Relaxed structures from a DFT study of Ni on S's site in free-standing monolayer 2H-MoS2

They can include metastable forms and reference structures, such as a clean host or a free molecule. Learned potentials proposed many of the starting structures, and made any amorphous part.

A slab (Mo36NiS71, charge -2, net moment 2 μB), relaxed in r2SCAN+rVV10:
108
Lattice="19.0338 0 0 -9.5169 16.4837 0 0 0 19" pbc="T T F"
S 0 1.831 7.899
S 3.213 1.814 7.902
S 15.823 1.814 7.903
S -1.591 4.621 7.903
S 1.591 4.621 7.903
S -7.896 15.542 7.904
S 7.896 15.541 7.903
S 6.359 1.827 7.97
S 9.517 1.829 7.987
S 12.676 1.827 7.97
S 4.763 4.581 7.968
S 7.933 4.577 7.989
S 11.101 4.577 7.989
S 14.271 4.581 7.968
S -3.175 7.34 7.97
S 3.176 7.339 7.97
S 6.345 7.328 7.989
S 9.517 7.326 7.995
S 12.689 7.328 7.989
S 0 7.352 7.956
S -4.756 10.074 7.987
S -1.585 10.083 7.98
S 1.586 10.083 7.98
S 4.757 10.074 7.987
S 7.929 10.072 7.989
S 11.105 10.072 7.989
S -6.334 12.811 7.971
S -3.163 12.816 7.98
S 0 12.82 7.983
S 3.163 12.816 7.98
S 6.334 12.811 7.971
S 9.517 12.815 7.969
S -4.735 15.554 7.956
S -1.577 15.562 7.98
S 1.578 15.562 7.98
S 4.735 15.554 7.956
Mo 1.62 2.765 9.409
Mo 17.416 2.766 9.41
Mo 9.515 16.446 9.41
Mo 4.755 2.734 9.505
Mo 7.93 2.742 9.539
Mo 11.105 2.742 9.539
Mo 14.279 2.734 9.505
Mo -3.159 5.498 9.505
Mo 0 5.502 9.484
Mo 3.159 5.498 9.505
Mo 6.34 5.491 9.535
Mo 9.517 5.492 9.546
Mo 12.694 5.491 9.535
Mo -4.754 8.242 9.539
Mo -1.584 8.249 9.525
Mo 1.584 8.249 9.525
Mo 4.754 8.242 9.539
Mo 7.929 8.242 9.546
Mo 11.105 8.242 9.547
Mo -6.342 10.992 9.54
Mo -3.168 10.991 9.54
Mo 0 10.992 9.538
Mo 3.169 10.991 9.54
Mo 6.342 10.992 9.54
Mo 9.517 10.994 9.535
Mo -7.921 13.746 9.506
Mo -4.751 13.734 9.525
Mo -1.583 13.734 9.538
Mo 1.584 13.734 9.538
Mo 4.751 13.734 9.525
Mo 7.921 13.745 9.506
Mo -6.337 16.48 9.485
Mo -3.167 16.477 9.525
Mo 0 16.479 9.54
Mo 3.167 16.477 9.525
Mo 6.338 16.479 9.485
Ni 0.001 1.832 11.014
S 3.103 1.828 11.031
S 15.932 1.828 11.031
S -1.548 4.52 11.031
S 1.548 4.519 11.03
S -7.963 15.63 11.031
S 7.962 15.629 11.031
S 6.326 1.825 11.081
S 9.517 1.827 11.095
S 12.709 1.825 11.081
S 4.733 4.564 11.064
S 7.922 4.574 11.095
S 11.112 4.574 11.095
S 14.301 4.564 11.065
S -3.158 7.312 11.081
S 0 7.311 11.065
S 3.158 7.312 11.081
S 6.337 7.32 11.095
S 9.517 7.326 11.101
S 12.698 7.32 11.095
S -4.755 10.075 11.095
S -1.584 10.07 11.092
S 1.584 10.069 11.092
S 4.755 10.075 11.095
S 7.931 10.083 11.095
S 11.103 10.082 11.095
S -6.349 12.84 11.081
S -3.174 12.824 11.092
S 0 12.82 11.095
S 3.174 12.824 11.092
S 6.349 12.839 11.081
S 9.517 12.85 11.065
S -4.771 15.575 11.065
S -1.59 15.567 11.092
S 1.59 15.567 11.092
S 4.771 15.575 11.065

A slab (Mo36NiS71, charge -2), relaxed in r2SCAN+rVV10:
108
Lattice="19.0338 0 0 -9.5169 16.4837 0 0 0 19" pbc="T T F"
S 0.001 1.845 7.9
S 3.237 1.82 7.892
S 15.798 1.816 7.889
S -1.586 4.596 7.925
S 1.597 4.607 7.919
S -7.916 15.567 7.918
S 7.909 15.557 7.91
S 6.372 1.826 7.966
S 9.518 1.828 7.984
S 12.663 1.823 7.966
S 4.776 4.585 7.97
S 7.942 4.583 7.991
S 11.101 4.582 7.993
S 14.267 4.58 7.977
S -3.178 7.324 7.989
S 0 7.338 7.97
S 3.182 7.331 7.982
S 6.353 7.338 7.997
S 9.521 7.337 8.005
S 12.687 7.334 8.002
S -4.762 10.074 8.003
S -1.589 10.071 7.993
S 1.586 10.074 7.991
S 4.762 10.076 7.997
S 7.936 10.085 8.004
S 11.102 10.085 8.007
S -6.346 12.825 7.988
S -3.17 12.811 7.988
S -0.003 12.809 7.988
S 3.164 12.81 7.984
S 6.339 12.821 7.982
S 9.516 12.834 7.99
S 4.727 15.549 7.952
S -4.733 15.552 7.955
S -1.577 15.555 7.98
S 1.573 15.554 7.978
Mo 19.015 0.014 9.441
Mo 1.654 2.732 9.404
Mo 17.38 2.71 9.413
Mo 3.191 0.017 9.484
Mo 15.843 0.007 9.481
Mo 4.775 2.729 9.501
Mo 7.937 2.743 9.539
Mo 11.1 2.741 9.54
Mo 14.26 2.721 9.504
Mo -3.161 5.474 9.521
Mo 0.01 5.491 9.497
Mo 3.17 5.484 9.513
Mo 6.35 5.497 9.537
Mo 12.692 5.492 9.542
Mo -1.58 8.235 9.538
Mo 1.583 8.237 9.535
Mo 4.76 8.242 9.548
Mo -0.001 10.983 9.546
Mo 3.171 10.99 9.547
Mo -4.752 13.741 9.534
Mo -1.585 13.729 9.541
Mo 1.581 13.728 9.539
Mo 4.749 13.737 9.529
Mo -7.932 13.769 9.527
Mo 7.921 13.763 9.523
Mo -3.164 16.479 9.523
Mo 0 16.478 9.537
Mo 3.16 16.477 9.522
Mo 9.521 5.498 9.551
Mo -4.756 8.238 9.553
Mo 7.934 8.253 9.558
Mo 11.105 8.252 9.561
Mo -6.346 11.002 9.555
Mo -3.171 10.99 9.551
Mo 6.344 11.001 9.551
Mo 9.517 11.013 9.554
S 3.128 1.83 11.036
S 15.906 1.813 11.044
Ni -0.007 1.854 11.006
S -1.548 4.485 11.026
S 1.565 4.495 11.024
S -7.958 15.671 11.042
S 7.944 15.661 11.048
S 6.339 1.824 11.082
S 9.517 1.823 11.094
S 12.695 1.82 11.083
S 14.29 4.548 11.071
S 4.75 4.557 11.065
S 7.929 4.575 11.097
S 11.11 4.573 11.099
S -3.157 7.299 11.091
S 0.003 7.297 11.077
S 3.164 7.305 11.087
S 6.343 7.323 11.102
S 9.519 7.33 11.111
S 12.696 7.32 11.106
S -4.757 10.075 11.107
S -1.585 10.062 11.1
S 1.586 10.063 11.098
S 4.757 10.075 11.103
S 7.932 10.092 11.109
S 11.102 10.093 11.111
S -3.175 12.825 11.098
S -0.001 12.815 11.098
S 3.172 12.824 11.095
S -6.351 12.855 11.092
S 6.346 12.85 11.09
S 9.513 12.869 11.087
S -4.768 15.581 11.068
S -1.589 15.566 11.09
S 1.587 15.564 11.089
S 4.763 15.575 11.065

A slab (Mo36NiS71, charge -2, net moment 4 μB), relaxed in r2SCAN+rVV10:
108
Lattice="19.0338 0 0 -9.5169 16.4837 0 0 0 19" pbc="T T F"
S -0.006 1.829 7.869
S 3.21 1.813 7.882
S 15.829 1.82 7.889
S -1.596 4.619 7.881
S 1.589 4.617 7.884
S -0.001 7.349 7.941
S -7.901 15.54 7.884
S 7.907 15.548 7.893
S -4.737 15.552 7.94
S 6.354 1.831 7.958
S 9.517 1.831 7.977
S 12.681 1.831 7.961
S 4.76 4.579 7.955
S 7.931 4.578 7.977
S 11.098 4.578 7.976
S 14.268 4.581 7.952
S -3.179 7.339 7.952
S 3.177 7.335 7.957
S 6.343 7.326 7.978
S 9.514 7.323 7.982
S 12.687 7.327 7.974
S -4.759 10.072 7.971
S -1.584 10.082 7.964
S 1.589 10.082 7.967
S 4.759 10.072 7.977
S 7.929 10.07 7.977
S 11.102 10.07 7.974
S -6.338 12.809 7.954
S -3.164 12.817 7.965
S 0.004 12.821 7.972
S 3.172 12.819 7.971
S 6.34 12.814 7.961
S 9.516 12.811 7.953
S -1.576 15.566 7.967
S 1.583 15.567 7.97
S 4.747 15.56 7.951
Mo 1.6 2.749 9.376
Mo 17.429 2.769 9.389
Mo -9.504 16.463 9.392
Mo 9.518 -0.001 9.526
Mo 12.693 -0.001 9.515
Mo 15.871 0.008 9.472
Mo 4.744 2.735 9.49
Mo 7.925 2.744 9.526
Mo 11.107 2.746 9.527
Mo 14.287 2.742 9.492
Mo -3.163 5.496 9.487
Mo -0.007 5.492 9.461
Mo 3.155 5.491 9.489
Mo 6.337 5.489 9.524
Mo 9.515 5.491 9.533
Mo 12.692 5.491 9.521
Mo -4.755 8.24 9.521
Mo -1.59 8.244 9.507
Mo 1.587 8.242 9.51
Mo 4.752 8.238 9.526
Mo 7.928 8.241 9.533
Mo 11.103 8.241 9.531
Mo -6.343 10.992 9.522
Mo -3.171 10.989 9.521
Mo 0.001 10.99 9.522
Mo 3.172 10.99 9.526
Mo 6.344 10.994 9.527
Mo 9.516 10.994 9.521
Mo -7.927 13.743 9.489
Mo -4.757 13.733 9.507
Mo -1.584 13.737 9.522
Mo 1.588 13.738 9.526
Mo 4.762 13.739 9.515
Mo 7.933 13.747 9.494
Mo -6.345 16.48 9.461
Mo -3.172 16.48 9.509
S 3.097 1.818 11.011
S 15.934 1.838 11.019
S -1.553 4.525 11.015
S 1.536 4.514 11.008
S -0.003 7.304 11.042
S -7.958 15.624 11.014
S -4.777 15.574 11.043
S 7.975 15.63 11.016
S 6.318 1.827 11.063
S 9.516 1.83 11.079
S 12.714 1.832 11.066
Ni 0.029 1.855 11.131
S 4.729 4.562 11.051
S 7.922 4.574 11.081
S 11.109 4.576 11.08
S 14.298 4.569 11.05
S -3.162 7.311 11.061
S 3.157 7.306 11.064
S 6.335 7.32 11.081
S 9.516 7.324 11.085
S 12.697 7.322 11.077
S -4.757 10.072 11.075
S -1.584 10.067 11.071
S 1.584 10.067 11.074
S 4.757 10.072 11.08
S 7.933 10.081 11.08
S 11.103 10.082 11.077
S -6.351 12.838 11.062
S -3.177 12.824 11.071
S 0.001 12.82 11.077
S 3.18 12.826 11.076
S 6.357 12.841 11.067
S 9.52 12.843 11.053
S -1.591 15.57 11.074
S 1.593 15.572 11.077
S 4.783 15.581 11.052

A slab (Mo36NiS71, charge -2, net moment 2 μB), relaxed in HSE06:
108
Lattice="18.902 0 0 -9.451 16.3696 0 0 0 19" pbc="T T F"
S 0 1.819 7.917
S 3.197 1.796 7.909
S 15.706 1.796 7.909
S -1.578 4.598 7.909
S 1.579 4.597 7.909
S -7.834 15.433 7.91
S 7.835 15.432 7.91
S 6.317 1.813 7.973
S 9.452 1.815 7.99
S 12.586 1.813 7.974
S 4.73 4.55 7.971
S 7.878 4.545 7.99
S 11.024 4.545 7.99
S 14.173 4.55 7.971
S -3.152 7.292 7.974
S 0 7.301 7.964
S 3.153 7.292 7.974
S 6.301 7.278 7.99
S 9.451 7.276 7.996
S 12.602 7.278 7.99
S -4.722 10.006 7.99
S -1.574 10.014 7.985
S 1.574 10.014 7.985
S 4.723 10.005 7.99
S 7.874 10.003 7.99
S 11.029 10.003 7.99
S -6.288 12.722 7.974
S -3.14 12.727 7.985
S 0 12.732 7.989
S 3.141 12.727 7.985
S 6.288 12.722 7.974
S 9.451 12.727 7.972
S -4.702 15.447 7.964
S 4.703 15.447 7.964
S -1.566 15.454 7.984
S 1.567 15.454 7.985
Mo 1.618 2.751 9.403
Mo 17.285 2.752 9.404
Mo 9.451 16.323 9.405
Mo 4.727 2.716 9.5
Mo 7.876 2.724 9.534
Mo 11.027 2.724 9.534
Mo 14.176 2.716 9.5
Mo -3.14 5.463 9.501
Mo 0 5.465 9.484
Mo 3.141 5.463 9.5
Mo 6.298 5.455 9.529
Mo 9.451 5.455 9.539
Mo 12.605 5.455 9.529
Mo -4.721 8.187 9.534
Mo -1.574 8.193 9.523
Mo 1.575 8.193 9.523
Mo 4.722 8.186 9.534
Mo 7.874 8.186 9.539
Mo 11.028 8.186 9.539
Mo -6.297 10.916 9.534
Mo -3.146 10.915 9.537
Mo 0 10.916 9.536
Mo 3.147 10.915 9.537
Mo 6.298 10.916 9.534
Mo 9.451 10.917 9.529
Mo -7.865 13.647 9.501
Mo -4.717 13.638 9.523
Mo -1.572 13.64 9.536
Mo 1.573 13.64 9.536
Mo 4.718 13.638 9.523
Mo 7.865 13.647 9.501
Mo -6.292 16.366 9.483
Mo -3.143 16.364 9.523
Mo 0 16.365 9.536
Mo 3.144 16.364 9.523
Mo 6.293 16.365 9.484
S 3.091 1.819 11.021
S 15.813 1.819 11.021
S -1.545 4.494 11.021
S 1.546 4.493 11.02
S -7.906 15.513 11.021
S 7.907 15.513 11.021
Ni 0.001 1.818 11.091
S 6.285 1.814 11.069
S 9.451 1.816 11.082
S 12.618 1.814 11.069
S 4.704 4.534 11.051
S 7.869 4.543 11.081
S 11.034 4.543 11.081
S 14.199 4.534 11.051
S -3.138 7.263 11.069
S 0 7.261 11.055
S 3.138 7.263 11.069
S 6.294 7.27 11.081
S 9.451 7.275 11.085
S 12.609 7.271 11.081
S -4.723 10.005 11.083
S -1.573 10.001 11.082
S 1.574 10.001 11.082
S 4.723 10.005 11.083
S 7.877 10.012 11.081
S 11.026 10.012 11.081
S -6.305 12.749 11.069
S -3.151 12.735 11.082
S 0 12.732 11.085
S 3.152 12.735 11.082
S 6.306 12.749 11.069
S 9.451 12.758 11.052
S -4.737 15.467 11.054
S -1.578 15.46 11.081
S 1.579 15.46 11.082
S 4.737 15.467 11.055

A slab (Mo36NiS71, charge +1, net moment 1 μB), relaxed in HSE06:
108
Lattice="18.902 0 0 -9.451 16.3696 0 0 0 19" pbc="T T F"
S 0 1.823 7.747
S 3.157 1.837 7.777
S 6.302 1.828 7.836
S 9.451 1.825 7.846
S 12.6 1.828 7.836
S 15.746 1.838 7.779
S -1.592 4.54 7.784
S 1.592 4.542 7.782
S 4.732 4.552 7.838
S 14.17 4.552 7.84
S -3.158 7.27 7.841
S 0 7.275 7.827
S 3.158 7.271 7.839
S -4.731 10.001 7.849
S -1.579 10.001 7.84
S 1.578 10.001 7.839
S 4.731 10.001 7.848
S -6.31 12.728 7.839
S -3.154 12.729 7.838
S 0 12.731 7.838
S 3.153 12.729 7.837
S 6.309 12.728 7.838
S 9.451 12.726 7.841
S -7.889 15.448 7.779
S 7.888 15.447 7.779
S -4.723 15.459 7.821
S -1.574 15.463 7.836
S 1.574 15.463 7.836
S 4.723 15.459 7.821
S 7.878 4.552 7.85
S 11.025 4.552 7.851
S 6.305 7.277 7.852
S 9.451 7.277 7.857
S 12.598 7.276 7.853
S 7.878 10.001 7.853
S 11.024 10.001 7.853
Mo -0.001 0.033 9.287
Mo 3.122 0.019 9.336
Mo 15.779 0.018 9.336
Mo -1.556 2.71 9.296
Mo 1.558 2.712 9.293
Mo 0 5.42 9.342
Mo 6.294 0.006 9.377
Mo 9.451 0.002 9.387
Mo 12.608 0.006 9.378
Mo 4.711 2.729 9.375
Mo 7.872 2.731 9.394
Mo 11.031 2.73 9.394
Mo 14.192 2.729 9.377
Mo -3.143 5.441 9.38
Mo 3.144 5.442 9.378
Mo 6.3 5.456 9.397
Mo 9.451 5.457 9.403
Mo 12.603 5.456 9.399
Mo -1.576 8.174 9.382
Mo 1.576 8.174 9.381
Mo 4.725 8.18 9.396
Mo 7.876 8.186 9.404
Mo 11.026 8.186 9.405
Mo 14.177 8.18 9.398
Mo -6.305 10.917 9.397
Mo -3.152 10.912 9.39
Mo 0 10.909 9.386
Mo 3.152 10.912 9.389
Mo 6.305 10.917 9.396
Mo 9.451 10.917 9.4
Mo -4.734 13.646 9.379
Mo -1.579 13.643 9.384
Mo 1.578 13.643 9.384
Mo 4.734 13.645 9.379
Mo -7.885 13.658 9.379
Mo 7.885 13.657 9.378
S 3.08 1.814 10.889
S 6.283 1.818 10.93
S 9.451 1.817 10.939
S 12.619 1.818 10.931
S 15.822 1.813 10.89
S -1.534 4.482 10.892
S 1.536 4.482 10.891
S 4.715 4.54 10.933
S 7.872 4.544 10.948
S 11.029 4.544 10.948
S 14.187 4.54 10.935
S 0 7.239 10.91
S -3.14 7.259 10.935
S 3.141 7.259 10.933
S 6.297 7.274 10.949
S -4.724 10.005 10.943
S -1.574 9.995 10.933
S 1.574 9.995 10.932
S 4.724 10.005 10.942
S 7.875 10.009 10.95
S -3.157 12.739 10.931
S 0 12.732 10.93
S 3.157 12.738 10.931
S 9.451 12.747 10.935
S -6.309 12.751 10.933
S 6.309 12.75 10.932
S -7.907 15.535 10.888
S -4.755 15.479 10.906
S -1.583 15.464 10.93
S 1.583 15.463 10.93
S 4.754 15.478 10.906
S 7.907 15.532 10.887
S 9.451 7.276 10.953
S 12.605 7.273 10.95
S 11.026 10.009 10.95
Ni 0.012 1.788 11.253

A slab (Mo36NiS71, charge +1, net moment 1 μB), relaxed in rev-vdW-DF2:
108
Lattice="19.0201 0 0 -9.5101 16.4719 0 0 0 19" pbc="T T F"
S -0.005 1.832 7.865
S 3.181 1.835 7.884
S 6.345 1.837 7.938
S 9.513 1.833 7.947
S 12.678 1.837 7.938
S 15.841 1.845 7.884
S -1.603 4.576 7.885
S 1.594 4.591 7.873
S 4.763 4.577 7.932
S 7.929 4.576 7.948
S 11.096 4.578 7.95
S 14.262 4.577 7.939
S -3.177 7.319 7.938
S -0.002 7.327 7.922
S 3.175 7.323 7.932
S 6.344 7.322 7.944
S 12.678 7.319 7.95
S -4.756 10.061 7.947
S -1.591 10.066 7.94
S 1.584 10.069 7.936
S 4.758 10.064 7.94
S 7.926 10.061 7.943
S 11.097 10.062 7.947
S -6.343 12.803 7.937
S -3.171 12.81 7.942
S -0.001 12.812 7.941
S 3.166 12.81 7.936
S 6.34 12.806 7.931
S 9.513 12.803 7.931
S -7.923 15.544 7.883
S 7.916 15.54 7.871
S -4.744 15.551 7.929
S -1.585 15.558 7.942
S 1.582 15.562 7.94
S 4.748 15.555 7.921
S 9.514 7.318 7.95
Mo 19.001 -0.001 9.412
Mo -1.573 2.737 9.428
Mo 1.575 2.76 9.414
Mo 3.158 0.007 9.465
Mo 6.335 0.009 9.505
Mo 9.507 0.001 9.513
Mo 12.687 0.003 9.501
Mo 15.868 0.014 9.461
Mo 4.738 2.742 9.494
Mo 7.926 2.745 9.515
Mo 11.1 2.747 9.516
Mo 14.277 2.742 9.497
Mo -3.161 5.482 9.498
Mo -0.004 5.468 9.462
Mo 3.167 5.481 9.488
Mo 6.338 5.492 9.511
Mo 9.509 5.489 9.52
Mo 12.684 5.488 9.517
Mo -1.584 8.228 9.501
Mo 1.584 8.232 9.497
Mo 4.752 8.233 9.508
Mo 7.928 8.234 9.516
Mo 11.096 8.237 9.52
Mo 14.266 8.231 9.516
Mo -6.339 10.98 9.514
Mo -3.173 10.983 9.512
Mo -0.004 10.979 9.507
Mo 3.172 10.98 9.506
Mo 6.341 10.985 9.508
Mo 9.508 10.981 9.51
Mo -7.931 13.742 9.492
Mo -4.765 13.726 9.504
Mo -1.586 13.727 9.51
Mo 1.585 13.731 9.507
Mo 4.757 13.729 9.496
Mo 7.931 13.733 9.487
S 3.097 1.829 11.03
S 15.919 1.825 11.034
S -1.547 4.517 11.034
S 1.551 4.532 11.028
S -7.962 15.62 11.029
S 7.946 15.607 11.026
Ni 0.072 1.784 11.135
S 6.322 1.835 11.072
S 9.512 1.829 11.084
S 12.698 1.828 11.074
S 4.744 4.572 11.066
S 7.92 4.574 11.084
S 11.099 4.574 11.087
S 14.279 4.567 11.072
S -3.16 7.306 11.074
S 0.002 7.293 11.053
S 3.161 7.307 11.067
S 6.336 7.321 11.081
S 9.511 7.321 11.088
S 12.683 7.318 11.087
S -4.754 10.064 11.083
S -1.585 10.058 11.074
S 1.584 10.06 11.071
S 4.755 10.066 11.076
S 7.923 10.07 11.08
S 11.093 10.071 11.083
S -6.354 12.824 11.071
S -3.176 12.816 11.077
S 0.001 12.811 11.075
S 3.175 12.815 11.071
S 6.347 12.826 11.065
S 9.507 12.823 11.065
S -4.777 15.569 11.055
S -1.592 15.559 11.077
S 1.593 15.561 11.074
S 4.78 15.569 11.052

A slab (Mo36NiS71), relaxed in rev-vdW-DF2:
108
Lattice="19.0201 0 0 -9.5101 16.4719 0 0 0 19" pbc="T T F"
S 0 1.83 7.864
S 3.184 1.837 7.885
S 6.344 1.834 7.947
S 12.676 1.834 7.947
S 15.836 1.837 7.886
S -1.598 4.584 7.886
S 1.597 4.585 7.886
S 4.76 4.578 7.945
S 14.26 4.578 7.945
S -3.176 7.323 7.947
S 0 7.33 7.934
S 3.175 7.323 7.947
S -6.341 12.806 7.947
S 6.341 12.806 7.947
S 9.51 12.806 7.945
S -7.924 15.541 7.886
S 7.924 15.541 7.886
S -4.747 15.552 7.934
S 4.748 15.552 7.934
S 9.51 1.833 7.959
S 7.927 4.577 7.961
S 11.093 4.577 7.961
S 6.342 7.321 7.961
S 9.51 7.321 7.966
S 12.678 7.322 7.961
S -4.758 10.065 7.959
S -1.587 10.068 7.952
S 1.587 10.068 7.952
S 4.757 10.065 7.959
S 7.926 10.064 7.961
S 11.095 10.064 7.962
S -3.169 12.809 7.952
S 0 12.811 7.954
S 3.169 12.809 7.951
S -1.582 15.557 7.951
S 1.582 15.557 7.951
Mo 0 0.012 9.421
Mo -1.575 2.739 9.421
Mo 1.575 2.739 9.42
Mo 3.151 0.011 9.47
Mo 6.336 0.003 9.511
Mo 9.51 0 9.522
Mo 12.685 0.003 9.511
Mo 15.869 0.011 9.47
Mo 4.742 2.742 9.501
Mo 7.921 2.745 9.525
Mo 11.099 2.745 9.525
Mo 14.278 2.742 9.501
Mo -3.161 5.481 9.501
Mo 0 5.469 9.47
Mo 3.16 5.481 9.501
Mo 6.337 5.489 9.525
Mo 9.51 5.489 9.532
Mo 12.683 5.489 9.525
Mo -4.753 8.233 9.526
Mo -1.585 8.231 9.512
Mo 1.585 8.231 9.512
Mo 4.753 8.233 9.526
Mo 7.924 8.236 9.532
Mo 11.096 8.236 9.533
Mo -6.342 10.985 9.526
Mo -3.17 10.981 9.523
Mo 0 10.979 9.52
Mo 3.17 10.981 9.523
Mo 6.342 10.985 9.526
Mo 9.51 10.985 9.525
Mo -7.929 13.74 9.501
Mo -4.76 13.729 9.512
Mo -1.587 13.728 9.52
Mo 1.587 13.728 9.52
Mo 4.76 13.729 9.511
Mo 7.929 13.739 9.501
S 3.096 1.827 11.035
S 15.925 1.827 11.035
S -1.545 4.512 11.035
S 1.545 4.512 11.035
S -7.959 15.623 11.036
S 7.96 15.622 11.035
Ni 0.001 1.832 11.136
S 6.319 1.83 11.081
S 9.51 1.829 11.092
S 12.701 1.829 11.081
S 4.738 4.566 11.077
S 7.919 4.572 11.096
S 11.101 4.572 11.096
S 14.282 4.566 11.077
S -3.159 7.303 11.082
S 0 7.291 11.062
S 3.159 7.303 11.081
S 6.334 7.317 11.096
S 9.51 7.321 11.1
S 12.685 7.317 11.096
S -4.754 10.067 11.092
S -1.584 10.058 11.086
S 1.584 10.058 11.086
S 4.754 10.067 11.092
S 7.925 10.073 11.096
S 11.095 10.072 11.096
S -6.35 12.83 11.081
S -3.176 12.817 11.086
S 0 12.812 11.087
S 3.176 12.817 11.085
S 6.35 12.83 11.081
S 9.51 12.831 11.078
S -4.781 15.572 11.061
S -1.593 15.559 11.085
S 1.593 15.559 11.085
S 4.781 15.572 11.061

A slab (Mo36NiS71, charge -1, net moment 1 μB), relaxed in rev-vdW-DF2:
108
Lattice="19.0201 0 0 -9.5101 16.4719 0 0 0 19" pbc="T T F"
S 0 1.84 7.886
S 3.215 1.822 7.885
S 15.805 1.822 7.885
S -1.594 4.593 7.903
S 1.594 4.593 7.904
S -4.738 15.545 7.943
S 4.738 15.544 7.944
S -7.922 15.551 7.91
S 7.922 15.551 7.91
S 6.358 1.827 7.952
S 9.51 1.828 7.967
S 12.662 1.826 7.952
S 4.764 4.581 7.955
S 7.929 4.579 7.972
S 11.091 4.579 7.972
S 14.256 4.581 7.954
S -3.175 7.325 7.963
S 0 7.327 7.953
S 3.176 7.325 7.964
S 6.343 7.327 7.978
S 9.51 7.328 7.983
S 12.677 7.328 7.977
S -4.758 10.068 7.978
S -1.586 10.066 7.97
S 1.587 10.066 7.971
S 4.758 10.068 7.979
S 7.927 10.073 7.983
S 11.093 10.073 7.983
S -6.341 12.812 7.967
S -3.166 12.804 7.968
S 0 12.805 7.969
S 3.167 12.804 7.968
S 6.341 12.812 7.968
S 9.51 12.818 7.97
S -1.578 15.549 7.962
S 1.578 15.549 7.962
Mo 1.625 2.724 9.418
Mo 17.395 2.724 9.418
Mo 0.001 0.028 9.454
Mo 3.174 0.01 9.485
Mo 15.846 0.011 9.485
Mo 4.76 2.734 9.503
Mo 7.926 2.742 9.534
Mo 11.094 2.742 9.534
Mo 14.26 2.734 9.502
Mo -3.164 5.481 9.511
Mo 0 5.474 9.491
Mo 3.164 5.481 9.511
Mo 6.34 5.49 9.535
Mo 9.51 5.492 9.544
Mo 12.68 5.49 9.534
Mo -4.753 8.234 9.542
Mo -1.583 8.231 9.53
Mo 1.584 8.231 9.53
Mo 4.753 8.234 9.543
Mo 11.095 8.242 9.55
Mo -6.341 10.99 9.545
Mo -3.168 10.981 9.541
Mo 0 10.977 9.539
Mo 3.168 10.981 9.542
Mo 6.341 10.99 9.546
Mo 9.51 10.995 9.547
Mo -7.925 13.749 9.523
Mo -4.752 13.728 9.528
Mo -1.584 13.723 9.535
Mo 1.584 13.723 9.535
Mo 4.752 13.728 9.528
Mo 7.925 13.749 9.523
Mo -3.165 16.469 9.521
Mo 0 16.468 9.533
Mo 3.165 16.469 9.521
Mo 7.925 8.242 9.55
S -1.556 4.494 11.04
S 1.556 4.494 11.041
S 3.121 1.823 11.053
S 6.328 1.825 11.09
S 9.51 1.825 11.101
S 12.692 1.826 11.09
S 15.898 1.824 11.052
Ni -0.003 1.856 11.099
S 4.741 4.559 11.082
S 7.92 4.571 11.105
S 11.1 4.571 11.105
S 14.278 4.559 11.081
S -3.159 7.299 11.096
S 0 7.289 11.081
S 3.159 7.299 11.097
S 6.335 7.316 11.11
S 9.51 7.322 11.115
S 12.685 7.316 11.109
S -4.753 10.067 11.11
S -1.584 10.056 11.104
S 1.583 10.056 11.105
S 4.753 10.067 11.111
S 7.925 10.078 11.115
S 11.095 10.078 11.115
S -6.345 12.837 11.1
S -3.172 12.815 11.103
S 0 12.809 11.104
S 3.172 12.815 11.103
S 6.346 12.837 11.1
S 9.51 12.845 11.098
S -7.948 15.638 11.058
S -4.767 15.569 11.076
S -1.589 15.557 11.098
S 1.589 15.557 11.098
S 4.767 15.569 11.076
S 7.948 15.638 11.058
